Relaxed structures from a DFT study of Mo(CO)6 adsorbed on Mo(110) precovered with 9.1 O per nm²

They can include metastable forms and reference structures, such as a clean host or a free molecule. Learned potentials proposed many of the starting structures, and made any amorphous part.

A slab (Mo100O16), relaxed in rev-vdW-DF2 with the first 50 atoms held:
116
Lattice="13.6343 0 0 -4.5448 12.8545 0 0 0 22.5" pbc="T T F"
Mo 0 0 6
Mo 2.727 0 6
Mo 5.454 0 6
Mo 8.181 0 6
Mo 10.907 0 6
Mo -0.909 2.571 6
Mo 1.818 2.571 6
Mo 4.545 2.571 6
Mo 7.272 2.571 6
Mo 9.998 2.571 6
Mo -1.818 5.142 6
Mo 0.909 5.142 6
Mo 3.636 5.142 6
Mo 6.363 5.142 6
Mo 9.089 5.142 6
Mo -2.727 7.713 6
Mo 0 7.713 6
Mo 2.727 7.713 6
Mo 5.454 7.713 6
Mo 8.181 7.713 6
Mo -3.636 10.284 6
Mo -0.909 10.284 6
Mo 1.818 10.284 6
Mo 4.545 10.284 6
Mo 7.272 10.284 6
Mo 0.909 1.286 8.226
Mo 3.636 1.286 8.226
Mo 6.363 1.286 8.226
Mo 9.089 1.286 8.226
Mo 11.816 1.286 8.226
Mo 0 3.856 8.226
Mo 2.727 3.856 8.226
Mo 5.454 3.856 8.226
Mo 8.181 3.856 8.226
Mo 10.907 3.856 8.226
Mo -0.909 6.427 8.226
Mo 1.818 6.427 8.226
Mo 4.545 6.427 8.226
Mo 7.272 6.427 8.226
Mo 9.999 6.427 8.226
Mo -1.818 8.998 8.226
Mo 0.909 8.998 8.226
Mo 3.636 8.998 8.226
Mo 6.363 8.998 8.226
Mo 9.089 8.998 8.226
Mo -2.727 11.569 8.226
Mo 0 11.569 8.226
Mo 2.727 11.569 8.226
Mo 5.454 11.569 8.226
Mo 8.181 11.569 8.226
Mo 8.169 0.01 10.447
Mo 1.822 2.567 10.423
Mo 7.26 2.568 10.437
Mo 0.89 5.156 10.447
Mo -2.707 7.712 10.445
Mo -0.911 10.266 10.407
Mo 1.814 10.255 10.434
Mo 9.977 10.306 10.423
Mo -1.811 12.834 10.43
Mo -0.001 0.016 10.476
Mo 10.9 0.019 10.492
Mo 4.542 2.545 10.482
Mo -0.891 2.582 10.479
Mo 10.004 2.592 10.461
Mo -1.794 5.142 10.459
Mo 3.624 5.132 10.505
Mo 6.358 5.155 10.48
Mo 9.087 5.161 10.486
Mo -0.012 7.719 10.451
Mo 2.703 7.709 10.481
Mo 5.44 7.719 10.464
Mo 8.197 7.735 10.464
Mo 4.532 10.28 10.468
Mo 7.242 10.314 10.495
Mo 0.906 12.828 10.485
Mo -1.877 9.02 12.544
Mo 8.155 3.899 12.644
Mo 1.804 6.427 12.641
Mo 9.963 6.426 12.648
Mo 6.299 9.044 12.641
Mo -2.66 11.513 12.567
Mo 2.714 11.493 12.579
Mo -0.002 11.602 12.642
Mo 0.964 1.219 12.651
Mo 3.644 1.335 12.666
Mo 6.466 1.302 12.69
Mo 11.776 1.283 12.719
Mo 9.089 1.466 12.68
Mo 5.527 3.749 12.695
Mo 0.035 3.785 12.662
Mo 2.683 3.88 12.674
Mo 10.887 3.877 12.703
Mo 4.563 6.42 12.659
Mo 0.837 9.048 12.653
Mo 9.086 8.959 12.659
Mo 8.197 11.54 12.748
Mo 5.402 11.735 12.713
Mo -0.947 6.382 12.785
Mo 7.188 6.551 12.777
Mo 3.572 9.002 12.813
O 8.035 0.068 13.751
O 5.042 0.332 13.809
O -0.322 2.157 13.846
O 4.057 2.937 13.85
O 9.478 4.809 13.843
O 5.933 5.416 13.845
O 3.139 5.522 13.816
O -0.598 8.091 13.801
O 7.756 9.867 13.844
O 4.969 10.011 13.837
O -3.913 12.399 13.827
O 10.464 2.25 13.923
O -1.283 4.756 13.881
O 8.639 7.361 13.869
O 2.159 8.064 13.851
O 6.852 12.493 13.914

A slab (Mo100O16), relaxed in rev-vdW-DF2 with the first 50 atoms held:
116
Lattice="13.6343 0 0 -4.5448 12.8545 0 0 0 22.5" pbc="T T F"
Mo 0 0 6
Mo 2.727 0 6
Mo 5.454 0 6
Mo 8.181 0 6
Mo 10.907 0 6
Mo -0.909 2.571 6
Mo 1.818 2.571 6
Mo 4.545 2.571 6
Mo 7.272 2.571 6
Mo 9.998 2.571 6
Mo -1.818 5.142 6
Mo 0.909 5.142 6
Mo 3.636 5.142 6
Mo 6.363 5.142 6
Mo 9.089 5.142 6
Mo -2.727 7.713 6
Mo 0 7.713 6
Mo 2.727 7.713 6
Mo 5.454 7.713 6
Mo 8.181 7.713 6
Mo -3.636 10.284 6
Mo -0.909 10.284 6
Mo 1.818 10.284 6
Mo 4.545 10.284 6
Mo 7.272 10.284 6
Mo 0.909 1.286 8.226
Mo 3.636 1.286 8.226
Mo 6.363 1.286 8.226
Mo 9.089 1.286 8.226
Mo 11.816 1.286 8.226
Mo 0 3.856 8.226
Mo 2.727 3.856 8.226
Mo 5.454 3.856 8.226
Mo 8.181 3.856 8.226
Mo 10.907 3.856 8.226
Mo -0.909 6.427 8.226
Mo 1.818 6.427 8.226
Mo 4.545 6.427 8.226
Mo 7.272 6.427 8.226
Mo 9.999 6.427 8.226
Mo -1.818 8.998 8.226
Mo 0.909 8.998 8.226
Mo 3.636 8.998 8.226
Mo 6.363 8.998 8.226
Mo 9.089 8.998 8.226
Mo -2.727 11.569 8.226
Mo 0 11.569 8.226
Mo 2.727 11.569 8.226
Mo 5.454 11.569 8.226
Mo 8.181 11.569 8.226
Mo 7.303 2.489 10.446
Mo 1.818 2.594 10.421
Mo 0.897 5.181 10.441
Mo 5.487 7.627 10.447
Mo 8.213 7.72 10.445
Mo -2.732 7.767 10.449
Mo 4.578 10.195 10.429
Mo 1.837 10.255 10.445
Mo 7.269 10.28 10.448
Mo 10.904 0.008 10.489
Mo -0.023 0.076 10.471
Mo 4.548 2.528 10.474
Mo -0.912 2.645 10.469
Mo 10.005 2.57 10.454
Mo 3.64 5.113 10.5
Mo 6.387 5.053 10.47
Mo 9.096 5.137 10.477
Mo -1.817 5.207 10.464
Mo -0.014 7.744 10.468
Mo 2.74 7.694 10.487
Mo -0.907 10.287 10.459
Mo -3.653 10.364 10.452
Mo 0.931 12.813 10.48
Mo 3.664 12.778 10.474
Mo -1.812 12.852 10.457
Mo 6.397 8.661 12.643
Mo 9.012 9.3 12.643
Mo 5.585 11.212 12.646
Mo 2.863 11.369 12.634
Mo -2.741 11.673 12.627
Mo 9.134 0.965 12.723
Mo 6.438 1.125 12.684
Mo 3.646 1.322 12.659
Mo 0.919 1.384 12.668
Mo 11.711 1.605 12.666
Mo 8.312 3.507 12.657
Mo 5.591 3.63 12.718
Mo 0.007 3.94 12.669
Mo 2.721 3.866 12.675
Mo 10.849 4.226 12.683
Mo 7.29 6.087 12.703
Mo 4.631 6.275 12.683
Mo 1.847 6.398 12.668
Mo 9.874 6.78 12.665
Mo 3.684 8.858 12.677
Mo 0.955 8.995 12.656
Mo -1.882 9.116 12.672
Mo 0.057 11.531 12.704
Mo 8.156 11.877 12.729
Mo -0.912 6.552 12.772
O 8.169 7.708 13.643
O 7.253 10.248 13.646
O 9.999 2.576 13.677
O 9.113 5.134 13.675
O 6.379 12.808 13.697
O 4.963 0.338 13.839
O 3.173 5.49 13.848
O 2.273 8.034 13.85
O -0.501 8.19 13.847
O -1.436 10.757 13.84
O 7.725 0.043 13.882
O -0.402 2.341 13.857
O 4.072 2.916 13.856
O -1.326 4.95 13.886
O 5.914 5.258 13.904
O -4.006 12.626 13.873

A slab (Mo100O16), relaxed in rev-vdW-DF2 with the first 50 atoms held:
116
Lattice="13.6343 0 0 -4.5448 12.8545 0 0 0 22.5" pbc="T T F"
Mo 0 0 6
Mo 2.727 0 6
Mo 5.454 0 6
Mo 8.181 0 6
Mo 10.907 0 6
Mo -0.909 2.571 6
Mo 1.818 2.571 6
Mo 4.545 2.571 6
Mo 7.272 2.571 6
Mo 9.998 2.571 6
Mo -1.818 5.142 6
Mo 0.909 5.142 6
Mo 3.636 5.142 6
Mo 6.363 5.142 6
Mo 9.089 5.142 6
Mo -2.727 7.713 6
Mo 0 7.713 6
Mo 2.727 7.713 6
Mo 5.454 7.713 6
Mo 8.181 7.713 6
Mo -3.636 10.284 6
Mo -0.909 10.284 6
Mo 1.818 10.284 6
Mo 4.545 10.284 6
Mo 7.272 10.284 6
Mo 0.909 1.286 8.226
Mo 3.636 1.286 8.226
Mo 6.363 1.286 8.226
Mo 9.089 1.286 8.226
Mo 11.816 1.286 8.226
Mo 0 3.856 8.226
Mo 2.727 3.856 8.226
Mo 5.454 3.856 8.226
Mo 8.181 3.856 8.226
Mo 10.907 3.856 8.226
Mo -0.909 6.427 8.226
Mo 1.818 6.427 8.226
Mo 4.545 6.427 8.226
Mo 7.272 6.427 8.226
Mo 9.999 6.427 8.226
Mo -1.818 8.998 8.226
Mo 0.909 8.998 8.226
Mo 3.636 8.998 8.226
Mo 6.363 8.998 8.226
Mo 9.089 8.998 8.226
Mo -2.727 11.569 8.226
Mo 0 11.569 8.226
Mo 2.727 11.569 8.226
Mo 5.454 11.569 8.226
Mo 8.181 11.569 8.226
Mo 7.305 2.485 10.443
Mo -0.916 2.643 10.45
Mo 1.82 2.591 10.407
Mo 10.008 2.564 10.447
Mo 5.483 7.625 10.442
Mo 8.218 7.715 10.449
Mo -2.725 7.765 10.448
Mo 2.725 0.007 10.464
Mo -0.018 0.072 10.463
Mo 4.547 2.534 10.471
Mo 3.646 5.107 10.496
Mo 6.393 5.052 10.468
Mo 9.105 5.126 10.483
Mo -1.831 5.202 10.464
Mo 0.89 5.162 10.464
Mo -0.013 7.738 10.473
Mo 2.736 7.676 10.468
Mo 4.575 10.192 10.461
Mo -0.909 10.292 10.469
Mo 1.834 10.252 10.454
Mo 7.282 10.275 10.451
Mo -3.65 10.364 10.455
Mo 0.927 12.816 10.473
Mo 3.672 12.77 10.488
Mo 6.385 12.851 10.487
Mo 0.89 1.41 12.636
Mo 11.687 1.568 12.623
Mo 8.339 3.498 12.649
Mo 0.042 3.919 12.581
Mo 6.476 8.62 12.617
Mo 9.055 9.28 12.648
Mo -2.749 11.701 12.629
Mo 9.122 0.932 12.734
Mo 6.425 1.135 12.678
Mo 3.631 1.345 12.659
Mo 5.602 3.629 12.714
Mo 2.712 3.878 12.687
Mo 10.931 4.167 12.711
Mo 7.322 6.061 12.708
Mo 4.649 6.291 12.686
Mo 1.888 6.435 12.657
Mo 9.905 6.748 12.656
Mo 3.727 8.839 12.74
Mo 0.97 9.003 12.66
Mo -1.876 9.141 12.678
Mo 5.589 11.201 12.665
Mo 2.811 11.383 12.682
Mo 0.052 11.56 12.712
Mo 8.165 11.845 12.733
Mo -0.896 6.586 12.78
O 8.198 7.686 13.641
O 10.038 2.546 13.653
O 9.15 5.108 13.679
O 7.29 10.219 13.657
O 6.411 12.833 13.708
O 4.944 0.368 13.846
O 3.189 5.503 13.846
O -1.445 10.777 13.845
O 7.684 0.13 13.9
O 4.076 2.931 13.855
O -1.218 4.936 13.857
O 5.932 5.255 13.904
O 2.24 8.046 13.88
O -0.498 8.218 13.853
O 4.123 10.436 13.906
O -4.034 12.732 13.873

A slab (Mo100O16), relaxed in rev-vdW-DF2 with the first 50 atoms held:
116
Lattice="13.6343 0 0 -4.5448 12.8545 0 0 0 22.5" pbc="T T F"
Mo 0 0 6
Mo 2.727 0 6
Mo 5.454 0 6
Mo 8.181 0 6
Mo 10.907 0 6
Mo -0.909 2.571 6
Mo 1.818 2.571 6
Mo 4.545 2.571 6
Mo 7.272 2.571 6
Mo 9.998 2.571 6
Mo -1.818 5.142 6
Mo 0.909 5.142 6
Mo 3.636 5.142 6
Mo 6.363 5.142 6
Mo 9.089 5.142 6
Mo -2.727 7.713 6
Mo 0 7.713 6
Mo 2.727 7.713 6
Mo 5.454 7.713 6
Mo 8.181 7.713 6
Mo -3.636 10.284 6
Mo -0.909 10.284 6
Mo 1.818 10.284 6
Mo 4.545 10.284 6
Mo 7.272 10.284 6
Mo 0.909 1.286 8.226
Mo 3.636 1.286 8.226
Mo 6.363 1.286 8.226
Mo 9.089 1.286 8.226
Mo 11.816 1.286 8.226
Mo 0 3.856 8.226
Mo 2.727 3.856 8.226
Mo 5.454 3.856 8.226
Mo 8.181 3.856 8.226
Mo 10.907 3.856 8.226
Mo -0.909 6.427 8.226
Mo 1.818 6.427 8.226
Mo 4.545 6.427 8.226
Mo 7.272 6.427 8.226
Mo 9.999 6.427 8.226
Mo -1.818 8.998 8.226
Mo 0.909 8.998 8.226
Mo 3.636 8.998 8.226
Mo 6.363 8.998 8.226
Mo 9.089 8.998 8.226
Mo -2.727 11.569 8.226
Mo 0 11.569 8.226
Mo 2.727 11.569 8.226
Mo 5.454 11.569 8.226
Mo 8.181 11.569 8.226
Mo 2.723 0.004 10.44
Mo 7.301 2.485 10.444
Mo 1.817 2.594 10.428
Mo 0.896 5.176 10.442
Mo 5.478 7.624 10.444
Mo -0.903 10.29 10.43
Mo -3.662 10.365 10.433
Mo 10.919 0 10.481
Mo -0.015 0.073 10.476
Mo 4.541 2.534 10.474
Mo -0.909 2.643 10.474
Mo 10.013 2.563 10.46
Mo 3.636 5.111 10.5
Mo 6.388 5.05 10.467
Mo 9.098 5.136 10.476
Mo -1.812 5.207 10.469
Mo 0.002 7.741 10.459
Mo 2.733 7.683 10.47
Mo 8.208 7.72 10.451
Mo -2.723 7.78 10.468
Mo 4.57 10.194 10.465
Mo 1.837 10.25 10.457
Mo 7.277 10.287 10.458
Mo 0.915 12.815 10.487
Mo 3.67 12.773 10.487
Mo 6.466 8.624 12.62
Mo -1.898 9.123 12.572
Mo -2.683 11.624 12.596
Mo 0.027 11.613 12.65
Mo 9.152 0.953 12.721
Mo 6.445 1.154 12.693
Mo 3.635 1.343 12.668
Mo 0.931 1.359 12.672
Mo 11.732 1.587 12.671
Mo 8.321 3.494 12.659
Mo 5.592 3.644 12.711
Mo 0.015 3.927 12.677
Mo 2.715 3.887 12.674
Mo 10.855 4.214 12.685
Mo 7.302 6.066 12.704
Mo 4.624 6.303 12.682
Mo 1.841 6.433 12.655
Mo 9.854 6.75 12.659
Mo 3.692 8.843 12.74
Mo 0.897 9.055 12.665
Mo 9.046 9.284 12.655
Mo 5.58 11.198 12.673
Mo 2.832 11.406 12.689
Mo 8.169 11.85 12.72
Mo -0.903 6.531 12.784
O 10.006 2.567 13.676
O 9.118 5.11 13.691
O 8.171 7.697 13.655
O 7.295 10.224 13.657
O 6.428 12.814 13.704
O 4.966 0.338 13.84
O 3.161 5.519 13.841
O -0.587 8.209 13.823
O 7.697 0.14 13.909
O -0.383 2.325 13.864
O 4.069 2.936 13.856
O -1.315 4.928 13.893
O 5.91 5.27 13.904
O 2.184 8.059 13.86
O 4.112 10.435 13.911
O -3.927 12.586 13.861

A slab (C6Mo101O22), relaxed in rev-vdW-DF2 with the first 50 atoms held:
129
Lattice="13.6343 0 0 -4.5448 12.8545 0 0 0 25" pbc="T T F"
Mo 0 0 6
Mo 2.727 0 6
Mo 5.454 0 6
Mo 8.181 0 6
Mo 10.907 0 6
Mo -0.909 2.571 6
Mo 1.818 2.571 6
Mo 4.545 2.571 6
Mo 7.272 2.571 6
Mo 9.998 2.571 6
Mo -1.818 5.142 6
Mo 0.909 5.142 6
Mo 3.636 5.142 6
Mo 6.363 5.142 6
Mo 9.089 5.142 6
Mo -2.727 7.713 6
Mo 0 7.713 6
Mo 2.727 7.713 6
Mo 5.454 7.713 6
Mo 8.181 7.713 6
Mo -3.636 10.284 6
Mo -0.909 10.284 6
Mo 1.818 10.284 6
Mo 4.545 10.284 6
Mo 7.272 10.284 6
Mo 0.909 1.286 8.226
Mo 3.636 1.286 8.226
Mo 6.363 1.286 8.226
Mo 9.089 1.286 8.226
Mo 11.816 1.286 8.226
Mo 0 3.856 8.226
Mo 2.727 3.856 8.226
Mo 5.454 3.856 8.226
Mo 8.181 3.856 8.226
Mo 10.907 3.856 8.226
Mo -0.909 6.427 8.226
Mo 1.818 6.427 8.226
Mo 4.545 6.427 8.226
Mo 7.272 6.427 8.226
Mo 9.999 6.427 8.226
Mo -1.818 8.998 8.226
Mo 0.909 8.998 8.226
Mo 3.636 8.998 8.226
Mo 6.363 8.998 8.226
Mo 9.089 8.998 8.226
Mo -2.727 11.569 8.226
Mo 0 11.569 8.226
Mo 2.727 11.569 8.226
Mo 5.454 11.569 8.226
Mo 8.181 11.569 8.226
Mo 4.565 2.534 10.435
Mo 9.986 2.586 10.448
Mo 6.343 5.184 10.4
Mo 0.009 7.64 10.431
Mo 10.91 7.681 10.441
Mo 8.185 7.757 10.395
Mo -3.625 10.29 10.428
Mo 1.835 10.271 10.436
Mo 7.296 10.289 10.449
Mo 8.172 0.028 10.45
Mo 10.888 0.006 10.47
Mo 1.863 2.508 10.485
Mo 7.288 2.615 10.452
Mo 12.727 2.552 10.472
Mo 0.947 5.082 10.484
Mo 3.669 5.115 10.492
Mo 9.101 5.15 10.453
Mo 11.823 5.117 10.457
Mo 2.785 7.694 10.508
Mo 5.463 7.728 10.518
Mo -0.892 10.218 10.457
Mo 4.558 10.29 10.518
Mo -4.526 12.839 10.457
Mo -1.79 12.796 10.468
Mo 0.944 12.831 10.462
Mo 11.882 1.331 12.632
Mo 6.274 1.443 12.596
Mo 8.142 3.854 12.641
Mo 5.529 4.023 12.612
Mo 1.892 6.191 12.649
Mo 7.387 6.494 12.558
Mo 10.051 6.482 12.637
Mo 9.186 9.05 12.603
Mo 5.46 11.652 12.601
Mo 3.725 0.921 12.688
Mo 1.012 1.188 12.737
Mo 9.109 1.361 12.745
Mo 2.9 3.573 12.689
Mo 0.079 3.75 12.729
Mo 10.888 3.906 12.726
Mo -0.898 6.326 12.72
Mo 0.911 8.657 12.652
Mo -1.729 8.914 12.655
Mo 3.468 9.073 12.655
Mo 0.098 11.228 12.676
Mo -2.645 11.452 12.704
Mo 8.193 11.591 12.698
Mo 2.734 11.734 12.717
Mo 6.345 9.062 12.871
Mo 4.653 6.564 13.045
O 4.548 2.534 13.66
O 1.873 10.146 13.69
O 1.007 12.765 13.718
O 3.204 5.29 13.836
O 2.318 0.212 13.931
O 13.123 0.394 13.866
O 1.427 2.812 13.903
O 12.221 2.923 13.862
O 9.469 2.961 13.896
O 0.474 5.398 13.868
O 11.27 5.521 13.913
O -0.463 7.951 13.909
O -1.342 10.472 13.903
O 9.508 10.626 13.866
O 6.721 10.824 13.912
O 4.142 12.627 13.884
C 6.399 5.362 14.142
C 8.361 7.649 14.103
C 5.041 8.323 14.297
O 6.744 4.098 14.376
O 9.646 7.81 14.355
O 3.753 8.137 14.51
Mo 6.622 7.17 15.197
C 7.3 8.805 16.298
C 7.793 6.004 16.417
C 5.113 6.705 16.556
O 7.747 9.685 16.875
O 8.419 5.311 17.083
O 4.304 6.415 17.311

A slab (C6Mo101O22), relaxed in rev-vdW-DF2 with the first 50 atoms held:
129
Lattice="13.6343 0 0 -4.5448 12.8545 0 0 0 25" pbc="T T F"
Mo 0 0 6
Mo 2.727 0 6
Mo 5.454 0 6
Mo 8.181 0 6
Mo 10.907 0 6
Mo -0.909 2.571 6
Mo 1.818 2.571 6
Mo 4.545 2.571 6
Mo 7.272 2.571 6
Mo 9.998 2.571 6
Mo -1.818 5.142 6
Mo 0.909 5.142 6
Mo 3.636 5.142 6
Mo 6.363 5.142 6
Mo 9.089 5.142 6
Mo -2.727 7.713 6
Mo 0 7.713 6
Mo 2.727 7.713 6
Mo 5.454 7.713 6
Mo 8.181 7.713 6
Mo -3.636 10.284 6
Mo -0.909 10.284 6
Mo 1.818 10.284 6
Mo 4.545 10.284 6
Mo 7.272 10.284 6
Mo 0.909 1.286 8.226
Mo 3.636 1.286 8.226
Mo 6.363 1.286 8.226
Mo 9.089 1.286 8.226
Mo 11.816 1.286 8.226
Mo 0 3.856 8.226
Mo 2.727 3.856 8.226
Mo 5.454 3.856 8.226
Mo 8.181 3.856 8.226
Mo 10.907 3.856 8.226
Mo -0.909 6.427 8.226
Mo 1.818 6.427 8.226
Mo 4.545 6.427 8.226
Mo 7.272 6.427 8.226
Mo 9.999 6.427 8.226
Mo -1.818 8.998 8.226
Mo 0.909 8.998 8.226
Mo 3.636 8.998 8.226
Mo 6.363 8.998 8.226
Mo 9.089 8.998 8.226
Mo -2.727 11.569 8.226
Mo 0 11.569 8.226
Mo 2.727 11.569 8.226
Mo 5.454 11.569 8.226
Mo 8.181 11.569 8.226
Mo 1.804 2.546 10.406
Mo 3.653 5.165 10.402
Mo 5.487 7.733 10.44
Mo 6.371 12.839 10.441
Mo 9.083 12.817 10.429
Mo 8.174 0.009 10.466
Mo -0.891 2.535 10.484
Mo 4.568 2.556 10.45
Mo 7.287 2.557 10.477
Mo 10.005 2.563 10.466
Mo -1.768 5.104 10.451
Mo 0.951 5.109 10.463
Mo 6.38 5.121 10.457
Mo 9.113 5.121 10.452
Mo -2.674 7.678 10.465
Mo 0.054 7.681 10.453
Mo 2.763 7.705 10.474
Mo 8.22 7.687 10.475
Mo -3.605 10.255 10.472
Mo -0.885 10.27 10.454
Mo 1.825 10.278 10.473
Mo 4.564 10.292 10.478
Mo 7.293 10.271 10.458
Mo -1.798 12.847 10.457
Mo 0.912 12.853 10.467
Mo 2.826 3.788 12.539
Mo 0.948 1.125 12.63
Mo 10.965 3.763 12.641
Mo -0.776 6.34 12.562
Mo 7.45 6.444 12.635
Mo 4.711 6.457 12.632
Mo -2.723 11.398 12.627
Mo 3.596 1.245 12.657
Mo 9.15 1.2 12.704
Mo 11.874 1.227 12.656
Mo 6.316 1.307 12.748
Mo 5.491 3.909 12.651
Mo 8.199 3.864 12.735
Mo 10.177 6.32 12.732
Mo -1.662 8.877 12.732
Mo 9.228 8.908 12.718
Mo 1.019 8.98 12.651
Mo 3.721 8.961 12.716
Mo 6.47 8.959 12.701
Mo 5.478 11.513 12.656
Mo 8.174 11.518 12.72
Mo -0.021 11.557 12.737
Mo 2.762 11.564 12.704
Mo 0.112 3.746 12.843
Mo 1.98 6.385 12.841
O 9.557 2.864 13.835
O 13.152 0.302 13.87
O 4.887 0.377 13.9
O 7.707 0.363 13.868
O 12.227 2.852 13.888
O 6.748 2.969 13.884
O 8.721 5.486 13.88
O 10.589 7.939 13.891
O 5.057 8.038 13.883
O 7.787 8.025 13.877
O 2.271 8.086 13.928
O -1.392 10.533 13.875
O 1.321 10.6 13.857
O 4.097 10.638 13.87
O 6.773 10.621 13.89
O 9.531 10.562 13.872
C 1.799 2.619 14.06
C 3.585 5.159 14.062
C 0.256 5.593 14.345
O 2.17 1.37 14.376
O 4.891 5.201 14.366
O -0.727 6.293 14.725
Mo 1.86 4.473 15.115
C 3.307 3.516 16.267
C 0.429 3.616 16.358
C 2.058 6.123 16.37
O 4.105 3 16.901
O -0.353 3.114 17.022
O 2.165 7.037 17.046

A slab (C6Mo101O22), relaxed in rev-vdW-DF2 with the first 50 atoms held:
129
Lattice="13.6343 0 0 -4.5448 12.8545 0 0 0 25" pbc="T T F"
Mo 0 0 6
Mo 2.727 0 6
Mo 5.454 0 6
Mo 8.181 0 6
Mo 10.907 0 6
Mo -0.909 2.571 6
Mo 1.818 2.571 6
Mo 4.545 2.571 6
Mo 7.272 2.571 6
Mo 9.998 2.571 6
Mo -1.818 5.142 6
Mo 0.909 5.142 6
Mo 3.636 5.142 6
Mo 6.363 5.142 6
Mo 9.089 5.142 6
Mo -2.727 7.713 6
Mo 0 7.713 6
Mo 2.727 7.713 6
Mo 5.454 7.713 6
Mo 8.181 7.713 6
Mo -3.636 10.284 6
Mo -0.909 10.284 6
Mo 1.818 10.284 6
Mo 4.545 10.284 6
Mo 7.272 10.284 6
Mo 0.909 1.286 8.226
Mo 3.636 1.286 8.226
Mo 6.363 1.286 8.226
Mo 9.089 1.286 8.226
Mo 11.816 1.286 8.226
Mo 0 3.856 8.226
Mo 2.727 3.856 8.226
Mo 5.454 3.856 8.226
Mo 8.181 3.856 8.226
Mo 10.907 3.856 8.226
Mo -0.909 6.427 8.226
Mo 1.818 6.427 8.226
Mo 4.545 6.427 8.226
Mo 7.272 6.427 8.226
Mo 9.999 6.427 8.226
Mo -1.818 8.998 8.226
Mo 0.909 8.998 8.226
Mo 3.636 8.998 8.226
Mo 6.363 8.998 8.226
Mo 9.089 8.998 8.226
Mo -2.727 11.569 8.226
Mo 0 11.569 8.226
Mo 2.727 11.569 8.226
Mo 5.454 11.569 8.226
Mo 8.181 11.569 8.226
Mo 4.535 2.529 10.426
Mo 3.649 5.088 10.405
Mo 6.354 5.109 10.383
Mo 8.21 7.737 10.379
Mo -3.593 10.292 10.446
Mo 7.323 10.303 10.413
Mo 0.015 0.005 10.471
Mo 10.921 0.018 10.456
Mo 1.805 2.549 10.467
Mo 7.285 2.568 10.467
Mo 9.994 2.584 10.474
Mo 12.707 2.585 10.469
Mo 0.893 5.139 10.459
Mo 9.098 5.139 10.467
Mo 11.804 5.142 10.473
Mo -2.717 7.701 10.473
Mo 0.042 7.68 10.476
Mo 2.791 7.672 10.506
Mo 5.468 7.705 10.506
Mo 1.893 10.225 10.507
Mo -0.851 10.25 10.469
Mo 4.598 10.284 10.471
Mo -1.799 12.832 10.46
Mo 0.944 12.817 10.463
Mo 3.679 12.841 10.473
Mo 7.288 6.405 12.512
Mo 6.384 1.124 12.625
Mo 2.722 3.693 12.641
Mo 5.412 3.698 12.648
Mo 1.845 6.175 12.627
Mo -1.61 9.013 12.63
Mo 6.649 9.054 12.63
Mo 0.954 1.233 12.732
Mo 3.683 1.155 12.689
Mo 9.085 1.293 12.742
Mo 11.855 1.285 12.704
Mo -0.022 3.793 12.708
Mo 8.095 3.843 12.666
Mo 4.519 6.168 12.686
Mo 9.98 6.497 12.66
Mo 9.22 9.069 12.69
Mo -2.591 11.538 12.705
Mo 0.16 11.456 12.716
Mo 2.88 11.488 12.721
Mo 5.656 11.558 12.706
Mo 8.322 11.592 12.654
Mo 10.832 3.895 12.761
Mo -0.936 6.426 12.755
Mo 1.155 8.882 12.788
Mo 4.049 9.013 12.828
O 2.278 0.298 13.915
O 5.011 0.26 13.874
O 7.696 0.325 13.881
O 10.453 0.326 13.878
O 13.16 0.317 13.889
O 4.029 2.822 13.864
O 1.337 2.888 13.883
O 12.18 2.94 13.895
O 9.386 2.96 13.905
O 0.448 5.464 13.874
O 11.229 5.57 13.908
O -0.367 8.058 13.871
O 1.486 10.539 13.91
O -1.285 10.582 13.881
O 4.273 10.681 13.921
O 9.604 10.655 13.89
C 6.2 5.268 14.011
C 3.542 7.306 13.999
C 7.851 7.904 14.038
O 6.651 4.076 14.4
O 9.141 7.741 14.395
O 2.629 8.184 14.352
Mo 5.93 7.259 14.881
C 5.693 9.055 15.858
C 4.613 6.373 16.206
C 7.294 6.672 16.256
O 5.617 10.019 16.476
O 3.94 5.843 16.965
O 8.07 6.318 17.019
